Relaxed point defects in Y5Pd2Au (P4/ncc)

Each is one defect in a periodic cell, named by the atoms that it adds and removes. Nearby atoms may have rearranged, and its site needn't be the most stable one. Unless it was free, the lattice is the bulk crystal's, which may come from another functional.

One interstitial H atom (Au4HPd8Y20, net moment 2.8 μB), relaxed in r2SCAN with the lattice free:
33
Lattice="7.7215 0 0 0 7.7215 0 0 0 13.4823" pbc="T T T"
Au 5.798 5.796 0.037
Y 6.889 0.533 1.437
Y 4.707 3.338 1.437
Y 0.536 4.698 1.421
Y 3.339 6.895 1.421
Y 1.937 1.936 2.886
Pd 4.754 0.899 3.36
Pd 6.842 2.972 3.36
Pd 2.98 4.761 3.353
Pd 0.895 6.831 3.353
Y 5.798 5.796 3.848
Y 7.184 0.841 5.319
Y 4.412 3.03 5.319
Y 0.855 4.399 5.281
Y 3.019 7.194 5.281
Au 1.937 1.936 6.679
H 5.798 1.936 6.731
Au 5.798 5.796 6.784
Y 4.704 0.549 8.143
Y 6.892 3.322 8.143
Y 3.335 4.714 8.181
Y 0.54 6.878 8.181
Y 1.937 1.936 9.614
Pd 6.835 0.891 10.102
Pd 4.761 2.98 10.102
Pd 0.902 4.754 10.109
Pd 2.972 6.839 10.109
Y 5.798 5.796 10.576
Y 4.395 0.845 12.026
Y 7.201 3.026 12.026
Y 3.035 4.395 12.041
Y 0.839 7.198 12.041
Au 1.937 1.936 13.426
